Relaxed point defects in TlIn3Dy4Se8 (R-3m)

Each is one defect in a periodic cell, named by the atoms that it adds and removes. Nearby atoms may have rearranged, and its site needn't be the most stable one. Unless it was free, the lattice is the bulk crystal's, which may come from another functional.

One interstitial H atom (Dy16HIn12Se32Tl4, charge +1), loosely relaxed in r2SCAN+rVV10:
65
Lattice="-8.2012 -4.735 7.6841 0 9.4699 7.6841 -8.2012 4.735 -7.6841" pbc="T T T"
Se -10.257 3.569 -5.511
Se -6.092 3.556 -5.538
Se -8.19 7.082 -5.449
Se -8.261 4.756 -2.228
H -8.957 3.399 -2.047
In -12.25 0.027 -0.04
Tl -8.179 0.033 -0.023
Tl -4.095 7.086 -0.005
In -6.123 3.542 0.101
In -8.227 7.116 0.159
In -10.358 3.573 0.314
Se -10.23 -1.168 2.229
Se -6.144 -1.172 2.219
Se -4.147 2.399 2.189
Se -6.171 5.909 2.238
Se -2.036 5.905 2.226
Se -8.192 9.409 2.165
Se -12.281 9.475 2.239
Se -4.081 9.466 2.214
Se -12.278 2.383 2.255
Se -8.221 2.397 2.254
Se -14.337 5.903 2.254
Se -10.257 5.917 2.284
Dy -8.151 11.772 3.627
Dy -14.282 1.174 3.749
Dy -2.128 1.221 3.748
Dy -6.156 1.185 3.846
Dy -4.095 4.748 3.844
Dy -14.338 8.291 3.831
Dy -6.124 8.288 3.837
Dy -10.234 1.172 3.881
Dy -12.316 4.747 3.907
Dy -8.197 4.746 3.892
Dy -10.243 8.31 3.862
Se -12.318 -0.023 5.429
Se -4.093 0.007 5.409
Se -14.385 3.476 5.434
Se -2.047 3.539 5.415
Se -4.084 7.115 5.446
Se -6.164 10.693 5.366
Se -10.173 10.751 5.387
Se -8.185 -0.011 5.465
Se -10.241 3.554 5.476
Se -6.146 3.559 5.451
Se -12.29 7.134 5.479
Se -8.185 7.127 5.452
In -10.237 -1.183 7.644
In -6.149 -1.168 7.617
In -14.328 5.89 7.603
In -2.064 5.911 7.593
In -4.114 9.481 7.618
In -8.183 2.37 7.713
Tl -4.1 2.372 7.661
In -10.221 5.926 7.718
In -6.136 5.927 7.704
Se -8.181 4.733 9.902
Dy -8.198 -0.014 11.512
Dy -10.234 3.548 11.504
Dy -12.274 7.095 11.491
Dy -8.184 7.1 11.51
Dy -4.091 7.122 11.487
Se -8.188 2.351 13.119
Se -10.25 5.923 13.109
Se -6.114 5.935 13.115
Tl -8.192 4.752 15.311

One interstitial H atom (Dy16HIn12Se32Tl4, charge -1), loosely relaxed in r2SCAN+rVV10:
65
Lattice="-8.2012 -4.735 7.6841 0 9.4699 7.6841 -8.2012 4.735 -7.6841" pbc="T T T"
Se -10.264 3.542 -5.441
Se -6.157 3.569 -5.444
Se -8.187 7.082 -5.449
Dy -6.154 5.918 -3.821
Se -8.206 4.732 -2.223
In -4.101 0.078 0.022
In -6.139 3.465 -0.007
In -2.06 3.469 -0.007
In -10.245 3.552 0.009
Tl -4.101 7.103 0.017
In -8.268 7.153 0.003
In -10.19 10.614 0.016
In -6.224 10.68 -0.008
Se -6.296 5.834 2.086
Se -1.908 5.839 2.093
Se -4.098 9.632 2.092
Se -10.244 -1.164 2.238
Se -6.137 -1.192 2.244
Se -8.215 2.344 2.235
Se -14.332 5.913 2.23
Se -10.272 5.915 2.23
Se -12.3 9.482 2.243
Se -12.301 2.364 2.252
Se -4.099 2.467 2.287
Se -8.121 9.424 2.284
H -4.081 7.1 3.269
Dy -6.138 1.211 3.84
Dy -2.061 1.21 3.839
Dy -8.206 4.73 3.819
Dy -4.105 4.984 3.784
Dy -5.939 8.158 3.774
Dy -2.267 8.16 3.781
Dy -10.22 8.283 3.839
Dy -8.183 11.813 3.842
Dy -10.248 1.182 3.863
Dy -12.302 4.736 3.859
Se -4.1 0.004 5.448
Se -6.123 3.613 5.381
Se -2.08 3.614 5.378
Se -8.135 7.096 5.378
Se -6.111 10.595 5.378
Se -10.249 10.652 5.45
Se -12.301 -0.011 5.466
Se -8.194 -0.003 5.461
Se -14.359 3.561 5.461
Se -10.241 3.561 5.462
Se -12.301 7.11 5.456
Se -4.103 7.108 5.862
Tl -4.101 2.414 7.649
Tl -8.159 9.441 7.648
In -6.156 -1.184 7.693
In -8.136 2.416 7.686
In -10.177 5.947 7.676
In -6.216 5.878 7.704
Tl -0.038 9.442 7.651
In -12.302 9.462 7.693
Se -8.287 4.685 9.97
Dy -8.194 -0.005 11.505
Dy -6.18 3.548 11.52
Dy -12.3 7.109 11.508
Dy -8.218 7.077 11.525
Dy -4.1 7.101 11.522
Se -8.267 2.365 13.062
Se -10.287 5.859 13.067
Se -6.153 5.916 13.131
